Relaxed point defects in Sr5Sb2O2 (Ima2)

Each is one defect in a periodic cell, named by the atoms that it adds and removes. Nearby atoms may have rearranged, and its site needn't be the most stable one. Unless it was free, the lattice is the bulk crystal's, which may come from another functional.

Sb in place of one Sr atom (O12Sb13Sr29, charge -1), loosely relaxed in r2SCAN+rVV10:
54
Lattice="0 7.1133 -7.0314 10.503 3.5566 -3.5157 0 -7.1133 -14.0628" pbc="T T T"
O 10.207 3.565 -21.969
Sr 5.241 1.051 -20.983
Sr 10.314 1.759 -20.216
O 5.208 0.589 -18.608
O 10.231 -0.028 -18.484
Sr 3.006 -0.207 -18.377
Sb 8.06 3.54 -18.419
Sr 7.525 -0.117 -18.342
Sr 5.052 2.668 -17.373
Sr 10.477 -1.788 -16.725
Sr 0.063 1.783 -16.695
Sr 10.407 1.786 -16.706
O 5.255 -4.058 -15.231
Sb 2.29 -0.168 -15.057
O 5.326 3.025 -15.007
Sb 8.268 7.032 -14.976
Sr 2.982 -3.406 -14.941
Sr 7.555 -3.326 -14.855
Sb 8.12 0.033 -14.944
Sr 7.539 3.744 -14.79
Sb 3.751 4.419 -14.125
Sr 5.12 0.88 -14.02
Sr 0.229 1.8 -13.26
Sr 10.433 8.878 -13.18
O 5.175 0.535 -11.668
Sb 2.285 -3.632 -11.646
Sb 8.212 3.545 -11.46
Sr 7.569 -0.196 -11.374
O 10.077 -0.05 -11.44
O 0.283 -0.024 -11.42
Sb 2.35 3.629 -11.403
Sr 7.595 6.914 -11.373
O 10.294 7.096 -11.426
Sr 2.914 -0.29 -11.348
Sr 5.283 2.624 -10.566
Sr 0.075 1.748 -9.685
Sr 10.481 1.746 -9.722
Sr 10.368 8.891 -9.668
Sr 0.09 -1.883 -9.624
O 5.304 2.904 -8.166
Sb 8.083 7.057 -7.95
Sb 2.314 0.092 -7.911
O 10.281 3.53 -7.921
Sr 7.606 3.658 -7.876
Sb 2.337 7.068 -7.928
Sr 3.135 3.728 -7.747
Sr 5.312 0.745 -7.064
Sr 0.016 1.759 -6.151
Sr 10.502 5.328 -6.166
O 5.316 0.594 -4.658
Sb 2.282 3.572 -4.416
Sb 8.156 3.589 -4.445
Sr 3.131 -0.18 -4.297
Sr 5.277 2.678 -3.539

Sb in place of one Sr atom (O12Sb13Sr29, charge -3), relaxed in r2SCAN+rVV10:
54
Lattice="0 7.1133 -7.0314 10.503 3.5566 -3.5157 0 -7.1133 -14.0628" pbc="T T T"
O 10.15 3.609 -21.94
Sr 3.391 -0.088 -18.874
Sr 7.541 0.043 -18.739
O 10.158 0.045 -18.458
Sb 8.198 3.586 -18.389
O 5.38 0.379 -17.76
Sr 5.252 2.754 -17.477
Sr 0.083 -1.715 -16.659
Sr 10.303 -1.72 -16.656
Sr 0.101 1.776 -16.627
Sr 10.416 1.768 -16.639
Sr 5.305 -0.656 -15.644
O 5.348 -3.041 -15.5
O 5.205 3.283 -15.243
Sb 8.227 6.951 -14.855
Sb 2.297 -0.049 -14.807
Sr 3.25 -3.708 -14.708
Sr 7.572 -3.588 -14.717
Sb 8.23 0.075 -14.692
Sr 2.97 3.557 -14.68
Sr 7.379 3.554 -14.636
Sr 10.384 8.921 -13.186
Sr 0.05 1.742 -13.08
Sb 2.302 -3.64 -11.482
Sr 2.98 -0.232 -11.36
Sb 2.291 3.649 -11.358
Sr 7.376 -0.225 -11.305
O 0.217 -0.041 -11.323
Sb 8.19 3.632 -11.275
Sr 7.292 6.912 -11.297
O 5.2 0.385 -11.063
Sr 5.191 2.636 -10.613
Sr 10.431 8.989 -9.676
Sr 0.038 -1.806 -9.559
Sr 0.133 1.774 -9.591
Sr 10.433 1.794 -9.578
O 5.107 2.953 -8.241
Sb 8.336 7.253 -8.017
Sb 2.283 -0.117 -7.851
O 0.295 3.618 -7.882
Sr 2.926 3.885 -7.863
Sb 2.091 7.212 -7.878
Sb 5.17 7.195 -7.897
O 0.198 -3.586 -7.805
Sr 7.013 4.191 -7.779
Sr 5.232 0.817 -7.243
Sr 0.157 1.812 -6.122
O 5.197 0.643 -4.862
Sb 8.101 3.668 -4.547
O 0.337 0.051 -4.359
Sb 2.39 3.733 -4.382
Sr 2.961 -0.122 -4.265
Sr 5.283 2.647 -3.447
Sr 0.04 1.854 -2.658

Sb in place of one Sr atom (O12Sb13Sr29, charge +2, atomic moments summing to 0.5 μB), loosely relaxed in r2SCAN+rVV10:
54
Lattice="0 7.1133 -7.0314 10.503 3.5566 -3.5157 0 -7.1133 -14.0628" pbc="T T T"
Sb 5.262 0.657 -21.24
O 5.246 0.738 -19.23
Sr 2.905 -0.085 -18.456
Sr 7.639 -0.069 -18.458
O 0.004 -0.002 -18.431
O 10.348 -0.01 -18.445
Sb 8.218 3.595 -18.436
Sr 5.246 2.753 -17.69
Sr 10.423 1.812 -16.656
Sr 0.018 -1.749 -16.64
Sr 10.46 -1.748 -16.636
Sr 0.079 1.808 -16.648
O 5.242 3.049 -15.305
Sb 2.393 -0.084 -14.99
Sb 8.117 -0.064 -14.967
Sb 8.191 7.107 -14.968
O 5.276 -4.547 -14.869
Sr 2.98 3.773 -14.888
Sr 7.501 3.77 -14.889
Sr 2.993 -3.467 -14.708
Sr 7.603 -3.469 -14.722
Sr 5.247 1.001 -14.038
Sr 0.106 1.783 -13.167
Sr 10.411 1.781 -13.169
Sr 10.432 8.857 -13.206
O 5.244 0.548 -11.666
Sb 2.274 -3.525 -11.434
O 0.021 0.008 -11.407
Sb 2.337 3.609 -11.444
Sb 8.168 3.591 -11.433
Sr 7.55 6.917 -11.419
O 10.479 7.136 -11.386
Sr 2.983 -0.18 -11.338
Sr 7.5 -0.175 -11.343
Sr 5.24 2.642 -10.529
Sr 0.076 1.779 -9.672
Sr 10.446 1.786 -9.671
Sr 10.433 8.905 -9.663
O 5.246 3.02 -8.132
O 0.054 -3.546 -7.894
Sb 2.33 -0.005 -7.932
Sb 2.39 7.169 -7.852
Sb 8.118 7.184 -7.891
Sr 2.982 3.685 -7.824
Sr 7.502 3.703 -7.832
Sr 5.258 0.904 -7.024
Sr 0.083 1.743 -6.169
O 5.255 0.55 -4.623
Sr 2.954 -0.188 -4.373
Sb 2.336 3.61 -4.371
Sb 8.163 3.594 -4.395
O 0.071 0.03 -4.347
Sr 5.262 2.537 -3.421
Sr 0.064 1.792 -2.615

Sb in place of one Sr atom (O12Sb13Sr29, charge -2, atomic moments summing to 0.4 μB), relaxed in r2SCAN+rVV10:
54
Lattice="0 7.1133 -7.0314 10.503 3.5566 -3.5157 0 -7.1133 -14.0628" pbc="T T T"
O 10.19 3.594 -21.962
Sr 3.267 -0.068 -18.669
Sr 7.502 0.008 -18.636
O 10.148 0.02 -18.471
Sb 8.186 3.58 -18.401
O 5.331 0.358 -17.675
Sr 5.247 2.752 -17.496
Sr 0.033 -1.715 -16.653
Sr 10.342 -1.71 -16.648
Sr 0.079 1.783 -16.628
Sr 10.407 1.776 -16.645
O 5.337 -3.037 -15.518
Sr 5.297 -0.623 -15.547
O 5.202 3.287 -15.263
Sb 8.233 6.985 -14.875
Sb 2.263 -0.06 -14.847
Sr 3.226 -3.641 -14.697
Sr 7.567 -3.567 -14.73
Sb 8.247 0.066 -14.722
Sr 2.971 3.564 -14.706
Sr 7.373 3.559 -14.657
Sr 10.429 8.905 -13.219
Sr 0.043 1.747 -13.098
Sb 2.293 -3.625 -11.469
Sr 2.977 -0.232 -11.381
Sb 2.3 3.651 -11.375
Sr 7.387 6.961 -11.423
Sr 7.375 -0.23 -11.325
O 0.213 -0.037 -11.342
Sb 8.182 3.648 -11.298
O 5.198 0.379 -11.101
Sr 5.196 2.624 -10.633
Sr 10.45 8.996 -9.711
Sr 0.032 -1.798 -9.575
Sr 0.137 1.768 -9.622
Sr 10.417 1.788 -9.611
O 5.131 2.945 -8.242
Sb 8.268 7.237 -8.057
Sb 2.28 -0.093 -7.865
O 0.268 3.628 -7.895
Sr 2.935 3.836 -7.855
Sb 2.255 7.228 -7.934
O 0.181 -3.58 -7.818
Sr 7.11 4.073 -7.793
Sb 5.28 7.229 -7.474
Sr 5.233 0.805 -7.241
Sr 0.124 1.798 -6.155
O 5.214 0.645 -4.81
Sb 8.159 3.621 -4.52
Sr 2.927 -0.12 -4.374
O 0.314 0.057 -4.37
Sb 2.326 3.714 -4.391
Sr 5.265 2.692 -3.472
Sr 0.037 1.842 -2.648

Sb in place of one Sr atom (O12Sb13Sr29, charge -4, atomic moments summing to 0.2 μB), loosely relaxed in r2SCAN+rVV10:
54
Lattice="0 7.1133 -7.0314 10.503 3.5566 -3.5157 0 -7.1133 -14.0628" pbc="T T T"
O 10.168 3.61 -21.946
Sr 3.362 -0.082 -18.86
Sr 7.532 0.027 -18.751
O 10.178 0.048 -18.461
Sb 8.19 3.595 -18.419
O 5.371 0.356 -17.757
Sr 5.26 2.736 -17.535
Sr 0.063 -1.718 -16.666
Sr 10.309 -1.716 -16.661
Sr 0.111 1.776 -16.62
Sr 10.396 1.772 -16.63
Sr 5.308 -0.586 -15.601
O 5.355 -2.978 -15.49
O 5.195 3.133 -15.3
Sb 2.282 -0.07 -14.808
Sb 8.212 6.926 -14.834
Sr 3.257 -3.682 -14.724
Sr 7.564 -3.57 -14.736
Sb 8.246 0.059 -14.684
Sr 3.029 3.565 -14.611
Sr 7.291 3.583 -14.529
Sr 10.366 8.89 -13.177
Sr 0.019 1.725 -13.066
Sb 2.306 -3.635 -11.497
Sr 2.996 -0.178 -11.343
Sr 7.384 -0.154 -11.283
O 0.18 -0.06 -11.311
Sb 2.193 3.565 -11.323
Sr 7.048 6.707 -11.303
Sb 8.292 3.523 -11.208
O 5.207 0.482 -11.122
Sr 5.193 2.771 -10.686
Sr 10.413 8.971 -9.698
Sr 0.1 1.745 -9.553
Sr 10.487 1.769 -9.553
Sr 0.062 -1.824 -9.547
O 5.118 2.994 -8.277
Sb 8.338 7.244 -8.034
Sb 2.31 -0.129 -7.861
O 0.348 3.607 -7.866
Sr 2.932 3.89 -7.878
Sb 2.103 7.205 -7.875
Sb 5.197 7.211 -7.901
O 0.222 -3.609 -7.795
Sr 7.053 4.177 -7.811
Sr 5.234 0.855 -7.248
Sr 0.19 1.79 -6.118
O 5.148 0.814 -4.862
Sb 8.122 3.712 -4.562
Sb 2.373 3.761 -4.378
Sr 3.041 -0.211 -4.297
O 0.358 0.03 -4.341
Sr 5.295 2.746 -3.484
Sr 0.072 1.842 -2.664

Sr in place of one O atom (O11Sb12Sr31, charge +2), relaxed in r2SCAN+rVV10:
54
Lattice="0 7.1133 -7.0314 10.503 3.5566 -3.5157 0 -7.1133 -14.0628" pbc="T T T"
Sr 5.26 0.703 -21.413
Sr 10.397 1.679 -20.242
Sr 2.73 -0.426 -18.518
Sr 7.779 -0.441 -18.516
O 0.192 -0.086 -18.475
O 10.323 -0.093 -18.474
Sb 8 3.571 -18.464
Sr 5.256 2.038 -17.427
Sr 0.106 1.703 -16.77
Sr 10.391 1.707 -16.766
Sr 10.425 5.269 -16.751
O 5.253 -4.203 -15.271
O 5.252 3.04 -15.25
Sb 8.006 6.971 -15.09
Sb 2.332 -0.065 -15.016
Sb 8.169 -0.059 -15.014
Sr 3.074 -3.417 -14.859
Sr 7.433 -3.422 -14.86
Sr 2.902 3.531 -14.831
Sr 7.604 3.535 -14.82
Sr 5.252 0.869 -13.926
Sr 0.116 -5.432 -13.215
Sr 10.404 8.767 -13.234
Sr 2.64 -0.038 -11.592
Sr 7.863 -0.029 -11.586
O 0.057 -0.064 -11.478
O 10.439 -0.066 -11.482
O 5.246 0.195 -11.515
Sb 2.336 3.442 -11.491
Sb 8.166 3.449 -11.473
O 10.461 6.993 -11.471
Sb 2.507 -3.527 -11.438
Sr 7.497 6.866 -11.284
Sr 5.244 2.405 -10.421
Sr 5.258 -1.612 -9.92
Sr 0.08 -1.847 -9.721
Sr 0.014 1.722 -9.678
Sr 10.502 1.728 -9.681
Sr 10.404 8.775 -9.723
Sb 2.51 -0.154 -8.062
O 5.243 3.036 -8.128
Sb 2.271 6.983 -7.953
Sb 8.252 6.979 -7.96
Sr 2.974 3.716 -7.851
Sr 7.5 3.728 -7.849
Sr 5.25 1.059 -6.808
Sr 0.113 1.652 -6.2
O 5.251 0.56 -4.484
Sb 2.267 3.441 -4.472
Sb 8.228 3.413 -4.462
O 0.124 -0.121 -4.435
Sr 3.002 -0.259 -4.252
Sr 5.244 2.798 -3.602
Sr 0.116 1.654 -2.69

Sr in place of one O atom (O11Sb12Sr31, charge +4), relaxed in r2SCAN+rVV10:
54
Lattice="0 7.1133 -7.0314 10.503 3.5566 -3.5157 0 -7.1133 -14.0628" pbc="T T T"
Sr 10.5 1.697 -20.236
Sr 2.559 -0.275 -18.615
Sr 7.946 -0.256 -18.622
O 0.164 -0.077 -18.48
O 10.345 -0.077 -18.478
Sb 7.986 3.479 -18.401
Sr 5.243 1.91 -17.184
Sr 0.049 1.69 -16.737
Sr 10.461 1.698 -16.741
Sr 10.467 5.247 -16.732
O 5.253 -4.261 -15.526
O 5.251 3.174 -15.282
Sb 2.487 -0.05 -15.068
Sb 8.033 -0.05 -15.067
Sb 8.003 6.982 -15.059
Sr 3.153 -3.534 -14.785
Sr 7.351 -3.531 -14.784
Sr 2.851 3.553 -14.822
Sr 7.655 3.557 -14.825
Sr 5.253 1.092 -13.682
Sr 0.017 -5.411 -13.201
Sr 10.424 8.768 -13.232
Sr 2.683 -0.106 -11.554
Sr 7.825 -0.099 -11.55
O 0.083 -0.092 -11.464
O 10.428 -0.096 -11.468
Sb 2.387 3.414 -11.464
Sb 8.12 3.405 -11.461
O 10.256 6.993 -11.468
Sb 2.525 -3.627 -11.381
O 5.252 0.159 -11.413
Sr 7.643 6.854 -11.387
Sr 5.248 2.306 -10.235
Sr 5.258 -1.671 -9.794
Sr 0.047 -1.868 -9.7
Sr 0.046 1.704 -9.671
Sr 10.465 1.705 -9.673
Sr 10.306 8.787 -9.73
Sr 5.26 7.587 -8.674
Sb 2.517 -0.133 -8.03
O 5.251 3.016 -7.944
Sb 2.265 6.985 -7.87
Sb 8.253 6.988 -7.872
Sr 2.989 3.717 -7.803
Sr 7.511 3.724 -7.81
Sr 5.257 1.039 -6.652
Sr 0.079 1.655 -6.196
Sb 2.239 3.522 -4.519
Sb 8.255 3.534 -4.516
Sr 2.862 -0.255 -4.352
O 0.252 -0.122 -4.433
O 5.255 0.632 -4.164
Sr 5.246 3.078 -3.806
Sr 0.199 1.67 -2.69

Sr in place of one O atom (O11Sb12Sr31, charge -2, atomic moments summing to 0.4 μB), relaxed in r2SCAN+rVV10:
54
Lattice="0 7.1133 -7.0314 10.503 3.5566 -3.5157 0 -7.1133 -14.0628" pbc="T T T"
Sr 2.748 0.078 -18.651
Sr 7.769 0.058 -18.636
O 0.184 0.043 -18.429
O 10.312 0.039 -18.43
Sb 8.296 3.58 -18.39
Sr 5.229 2.883 -17.638
Sr 0.151 -1.736 -16.652
Sr 10.356 -1.731 -16.65
Sr 0.068 1.787 -16.634
Sr 10.454 1.8 -16.644
Sr 5.246 -1.501 -16.389
O 5.251 -3.978 -15.711
O 5.248 3.285 -15.258
Sb 8.255 7.087 -15.011
Sb 2.464 -0.087 -14.907
Sb 8.045 -0.119 -14.882
O 10.281 3.566 -14.91
Sr 2.862 3.803 -14.941
Sr 7.632 3.812 -14.938
Sr 3.123 -3.623 -14.582
Sr 7.389 -3.62 -14.591
Sr 5.253 1.311 -13.909
Sr 0.135 1.769 -13.166
Sr 10.353 1.764 -13.172
Sr 10.386 8.916 -13.182
O 5.255 0.756 -11.535
Sb 2.33 3.558 -11.472
Sb 2.177 -3.499 -11.377
Sr 3.142 -0.243 -11.36
Sr 7.366 -0.245 -11.36
Sb 8.183 3.574 -11.443
O 10.335 7.142 -11.418
Sr 7.501 6.861 -11.309
Sr 5.251 2.841 -10.421
Sr 0.083 1.812 -9.656
Sr 10.435 1.823 -9.655
Sr 10.409 8.951 -9.69
Sb 2.259 -0.037 -7.996
O 5.214 2.789 -8.019
O 0.209 -3.552 -7.878
Sb 2.169 7.207 -7.919
Sb 8.362 7.187 -7.907
Sr 3.199 3.941 -7.679
Sr 5.261 7.682 -7.745
Sr 7.172 4.01 -7.624
Sr 5.25 0.589 -7.228
Sr 0.141 1.802 -6.143
O 5.257 0.499 -4.845
O 0.327 0.017 -4.387
Sb 2.307 3.737 -4.378
Sb 8.184 3.679 -4.373
Sr 2.985 -0.268 -4.292
Sr 5.233 2.686 -4.04
Sr 0.107 1.812 -2.661

Sr in place of one O atom (O11Sb12Sr31, charge +3, atomic moments summing to 0.2 μB), relaxed in r2SCAN+rVV10:
54
Lattice="0 7.1133 -7.0314 10.503 3.5566 -3.5157 0 -7.1133 -14.0628" pbc="T T T"
Sr 10.488 1.684 -20.233
Sr 2.684 -0.336 -18.627
Sr 7.823 -0.333 -18.63
O 0.199 -0.088 -18.477
O 10.31 -0.091 -18.473
Sb 8.01 3.52 -18.415
Sr 5.252 1.961 -17.336
Sr 0.093 1.679 -16.748
Sr 10.411 1.684 -16.746
Sr 10.457 5.244 -16.73
O 5.253 -4.208 -15.49
O 5.252 3.138 -15.295
Sb 7.986 6.985 -15.055
Sb 2.422 -0.078 -15.02
Sb 8.084 -0.072 -15.021
Sr 3.133 -3.515 -14.774
Sr 7.372 -3.517 -14.772
Sr 2.87 3.528 -14.828
Sr 7.64 3.53 -14.824
Sr 5.251 1.008 -13.77
Sr 0.023 -5.425 -13.2
Sr 10.429 8.764 -13.235
Sr 2.673 -0.104 -11.562
Sr 7.835 -0.099 -11.561
O 0.061 -0.089 -11.454
O 10.447 -0.093 -11.459
Sb 2.387 3.424 -11.462
Sb 8.122 3.414 -11.454
O 10.273 6.991 -11.47
Sb 2.502 -3.583 -11.388
O 5.252 0.153 -11.443
Sr 7.643 6.903 -11.352
Sr 5.248 2.293 -10.257
Sr 5.258 -1.667 -9.794
Sr 0.056 -1.871 -9.699
Sr 0.032 1.7 -9.669
Sr 10.481 1.702 -9.672
Sr 10.352 8.79 -9.717
Sr 5.262 7.641 -8.598
Sb 2.53 -0.131 -8.023
O 5.251 3.017 -7.965
Sb 2.252 6.983 -7.9
Sb 8.268 6.984 -7.897
Sr 2.991 3.718 -7.816
Sr 7.511 3.723 -7.824
Sr 5.257 1.079 -6.61
Sr 0.074 1.65 -6.198
Sb 2.231 3.47 -4.515
Sb 8.262 3.468 -4.517
O 0.239 -0.123 -4.436
Sr 2.868 -0.21 -4.319
O 5.256 0.686 -4.124
Sr 5.248 3.179 -3.771
Sr 0.15 1.67 -2.676

Sr in place of one O atom (O11Sb12Sr31, charge +5, atomic moments summing to 0.4 μB), loosely relaxed in r2SCAN+rVV10:
54
Lattice="0 7.1133 -7.0314 10.503 3.5566 -3.5157 0 -7.1133 -14.0628" pbc="T T T"
Sr 10.494 1.74 -20.186
Sr 2.533 -0.234 -18.599
Sr 7.962 -0.247 -18.588
O 0.144 -0.076 -18.475
O 10.351 -0.08 -18.47
Sb 7.98 3.477 -18.412
Sr 5.237 1.916 -17.15
Sr 0.039 1.704 -16.73
Sr 10.478 1.7 -16.724
Sr 10.481 5.247 -16.733
O 5.255 -4.264 -15.556
O 5.252 3.201 -15.271
Sb 2.497 -0.047 -15.081
Sb 8.029 -0.022 -15.072
Sb 8.005 6.978 -15.069
Sr 3.161 -3.546 -14.761
Sr 7.342 -3.492 -14.807
Sr 2.845 3.563 -14.82
Sr 7.66 3.567 -14.809
Sr 5.25 1.112 -13.67
Sr 0.012 -5.397 -13.182
Sr 10.439 8.749 -13.249
Sr 2.686 -0.103 -11.552
O 0.075 -0.092 -11.465
Sr 7.813 -0.088 -11.537
O 10.431 -0.095 -11.467
Sb 2.393 3.405 -11.465
Sb 8.118 3.408 -11.463
O 10.286 6.994 -11.467
Sb 2.521 -3.627 -11.374
O 5.247 0.159 -11.408
Sr 7.661 6.857 -11.421
Sr 5.248 2.294 -10.217
Sr 5.257 -1.682 -9.781
Sr 10.318 8.828 -9.762
Sr 0.044 -1.858 -9.691
Sr 0.052 1.696 -9.69
Sr 10.464 1.683 -9.676
Sr 5.317 7.601 -8.695
Sb 2.513 -0.133 -8.031
O 5.245 3.012 -7.911
Sb 2.323 6.973 -7.871
Sb 8.348 6.98 -7.895
Sr 2.968 3.689 -7.841
Sr 7.53 3.671 -7.829
Sr 5.26 0.993 -6.672
Sr 0.069 1.603 -6.244
Sb 2.138 3.518 -4.492
Sb 8.225 3.553 -4.526
Sr 2.853 -0.282 -4.364
O 0.23 -0.122 -4.429
O 5.251 0.637 -4.178
Sr 5.203 3.077 -3.829
Sr 0.182 1.636 -2.65

Sr in place of one O atom (O11Sb12Sr31, charge -1, atomic moments summing to 0.2 μB), relaxed in r2SCAN+rVV10:
54
Lattice="0 7.1133 -7.0314 10.503 3.5566 -3.5157 0 -7.1133 -14.0628" pbc="T T T"
Sr 7.794 0.046 -18.635
Sr 2.725 0.066 -18.646
O 0.142 0.044 -18.434
O 10.362 0.039 -18.435
Sb 8.293 3.583 -18.402
Sr 5.227 2.9 -17.667
Sr 0.138 -1.731 -16.658
Sr 10.366 -1.724 -16.652
Sr 10.467 1.817 -16.66
Sr 0.053 1.803 -16.649
Sr 5.248 -1.533 -16.34
O 5.251 -4.019 -15.689
O 5.251 3.26 -15.285
Sb 2.486 -0.038 -14.96
Sb 8.246 7.099 -15.006
Sb 8.025 -0.079 -14.928
O 10.317 3.578 -14.928
Sr 2.873 3.8 -14.943
Sr 7.625 3.816 -14.939
Sr 3.053 -3.619 -14.638
Sr 7.45 -3.612 -14.636
Sr 5.253 1.344 -13.838
Sr 0.138 1.788 -13.177
Sr 10.348 1.779 -13.182
Sr 10.397 8.906 -13.181
O 5.254 0.729 -11.485
Sb 2.344 3.552 -11.479
Sb 2.18 -3.494 -11.395
Sr 3.108 -0.215 -11.353
Sr 7.403 -0.214 -11.35
Sb 8.162 3.562 -11.446
O 10.38 7.136 -11.41
Sr 7.501 6.847 -11.311
Sr 5.245 2.818 -10.368
Sr 0.076 1.811 -9.66
Sr 10.436 1.821 -9.658
Sr 10.386 8.943 -9.685
Sb 2.263 -0.027 -7.991
O 5.214 2.828 -7.952
O 0.172 -3.54 -7.896
Sb 2.183 7.178 -7.897
Sb 8.347 7.158 -7.891
Sr 5.265 7.75 -7.77
Sr 3.123 3.88 -7.695
Sr 7.26 3.941 -7.657
Sr 5.25 0.603 -7.198
Sr 0.129 1.79 -6.14
O 5.255 0.48 -4.814
O 0.281 0.011 -4.379
Sb 2.305 3.743 -4.373
Sb 8.191 3.696 -4.378
Sr 2.987 -0.277 -4.287
Sr 5.238 2.674 -4.032
Sr 0.127 1.802 -2.655

Sr in place of one Sb atom (O12Sb11Sr31, charge +1, atomic moments summing to 0.4 μB), relaxed in r2SCAN+rVV10:
54
Lattice="0 7.1133 -7.0314 10.503 3.5566 -3.5157 0 -7.1133 -14.0628" pbc="T T T"
Sr 7.845 3.482 -22.072
O 10.378 3.458 -21.928
Sr 5.207 1.088 -20.942
Sr 10.417 1.692 -20.166
O 5.161 0.513 -18.621
Sb 7.988 3.513 -18.517
Sr 3.017 -0.42 -18.344
Sr 7.345 -0.198 -18.226
Sr 4.659 2.671 -17.599
Sr 0.109 1.721 -16.656
Sr 10.324 1.739 -16.676
O 5.079 3.278 -15.295
Sr 7.331 3.911 -15.078
O 5.284 -3.831 -15.043
Sr 2.686 -3.615 -14.966
O 0.155 -3.621 -14.859
Sb 2.48 -0.158 -14.889
Sb 8.044 -0.139 -14.863
Sb 8.125 7.12 -14.94
Sr 2.828 3.902 -14.808
Sr 5.208 1.451 -13.827
Sr 5.322 -1.914 -13.471
Sr 0.115 1.715 -13.159
Sr 10.315 1.741 -13.158
Sr 10.493 5.293 -13.17
Sr 10.426 8.817 -13.155
Sr 0.171 -5.407 -13.087
O 5.247 0.182 -11.772
Sb 2.394 3.483 -11.457
Sb 7.977 3.483 -11.476
O 0.104 -0.081 -11.427
O 10.426 -0.043 -11.379
Sr 2.818 -0.324 -11.316
Sr 7.661 -0.173 -11.307
Sr 7.383 6.849 -11.241
Sr 5.177 2.241 -10.314
Sr 10.487 8.801 -9.671
Sr 10.388 1.776 -9.617
Sr 10.495 5.259 -9.636
O 5.157 2.903 -8.033
Sb 2.245 0.001 -7.917
O 0.094 3.484 -7.888
Sb 2.355 7.013 -7.899
Sb 8.107 7.057 -7.879
Sr 2.867 3.649 -7.818
Sr 7.346 3.722 -7.751
Sr 5.165 0.836 -6.866
Sr 10.477 5.246 -6.108
O 5.185 0.543 -4.505
Sb 2.267 3.453 -4.388
Sb 8.162 3.521 -4.383
O 0.104 -0.062 -4.346
Sr 2.888 -0.211 -4.215
Sr 5.211 2.657 -3.391

Sr in place of one Sb atom (O12Sb11Sr31, charge +3), relaxed in r2SCAN+rVV10:
54
Lattice="0 7.1133 -7.0314 10.503 3.5566 -3.5157 0 -7.1133 -14.0628" pbc="T T T"
Sr 7.831 3.462 -22.052
O 10.37 3.501 -21.925
Sr 5.244 1.017 -21.007
Sr 10.399 1.696 -20.188
O 5.148 0.53 -18.667
Sb 7.986 3.562 -18.527
Sr 3.033 -0.459 -18.368
Sr 7.344 -0.252 -18.292
Sr 4.929 2.619 -17.532
Sr 10.25 1.782 -16.706
Sr 0.05 1.714 -16.645
O 5.105 3.307 -15.28
Sr 2.637 -3.599 -15.031
Sr 7.347 3.989 -15.011
O 5.21 -3.844 -14.945
O 0.121 -3.592 -14.858
Sb 2.493 -0.095 -14.931
Sb 8.029 -0.119 -14.88
Sb 8.127 7.175 -14.944
Sr 2.838 3.883 -14.791
Sr 5.247 1.544 -13.724
Sr 5.326 -1.862 -13.502
Sr 0.101 1.759 -13.163
Sr 10.283 1.786 -13.157
Sr 10.431 8.831 -13.151
Sr 0.018 -5.406 -13.147
O 5.216 0.106 -11.773
Sb 2.43 3.473 -11.465
Sb 7.957 3.465 -11.489
Sr 2.757 -0.183 -11.351
O 0.126 -0.072 -11.45
Sr 7.641 -0.164 -11.293
Sr 7.337 6.828 -11.222
Sr 5.176 2.19 -10.236
Sr 10.475 8.799 -9.675
Sr 0.003 1.776 -9.65
Sr 10.421 1.791 -9.626
Sb 2.275 -0.039 -7.99
O 5.15 2.917 -8.003
O 0.003 -3.588 -7.916
O 0.172 3.499 -7.889
Sb 8.13 7.049 -7.903
Sr 2.878 3.685 -7.797
Sb 2.323 7.105 -7.82
Sr 7.328 3.731 -7.738
Sr 5.148 0.854 -6.829
Sr 0.033 1.697 -6.141
Sr 10.462 5.247 -6.144
O 5.165 0.559 -4.467
Sb 2.268 3.462 -4.384
Sb 8.144 3.512 -4.382
O 0.185 -0.06 -4.349
Sr 2.882 -0.215 -4.194
Sr 5.2 2.657 -3.363

Sr in place of one Sb atom (O12Sb11Sr31, charge +5), relaxed in r2SCAN+rVV10:
54
Lattice="0 7.1133 -7.0314 10.503 3.5566 -3.5157 0 -7.1133 -14.0628" pbc="T T T"
O 10.206 3.634 -21.987
Sr 10.408 1.816 -20.299
Sr 10.322 5.306 -20.121
Sr 5.011 3.259 -19.646
O 5.15 0.877 -19.063
Sr 7.525 -0.131 -18.813
Sr 3.031 -0.324 -18.636
Sb 7.964 3.556 -18.381
Sr 10.348 -1.785 -16.788
Sr 10.314 1.897 -16.756
Sr 5.585 1.516 -16.695
Sr 2.677 -3.461 -15.289
Sr 7.653 -3.464 -15.064
Sb 2.452 -0.001 -15.125
Sb 8.102 0.014 -15.003
O 5.163 -4.208 -14.938
O 0.16 -3.48 -14.934
O 5.142 2.947 -14.941
Sb 8.15 7.149 -14.842
Sr 2.904 3.712 -14.663
Sr 7.219 3.986 -14.689
Sr 5.214 0.96 -13.582
Sr 10.422 8.884 -13.175
Sr 0.057 1.795 -13.113
Sr 10.279 1.829 -13.087
O 0.282 -0.09 -11.419
Sb 2.282 3.557 -11.397
Sb 8.122 3.563 -11.408
O 5.163 0.535 -11.323
Sr 7.415 6.921 -11.346
Sr 2.796 0.099 -11.126
Sr 7.388 -0.157 -11.015
Sr 5.193 2.772 -10.412
Sr 10.377 8.883 -9.729
Sr 0.012 1.806 -9.613
Sr 10.432 1.78 -9.62
O 5.174 3.104 -8.065
Sb 8.255 7.065 -7.998
O 0.125 -3.595 -7.927
Sb 2.296 -0.136 -7.913
O 0.159 3.562 -7.901
Sr 2.839 3.738 -7.836
Sr 7.451 3.706 -7.815
Sb 2.154 7.208 -7.838
Sr 5.209 7.61 -7.541
Sr 5.157 0.995 -6.946
Sr 0.08 1.729 -6.183
O 5.182 0.605 -4.516
Sb 2.288 3.605 -4.49
Sb 8.1 3.65 -4.47
O 0.197 -0.015 -4.376
Sr 2.874 -0.186 -4.32
Sr 5.203 2.715 -3.52
Sr 0.029 1.755 -2.727
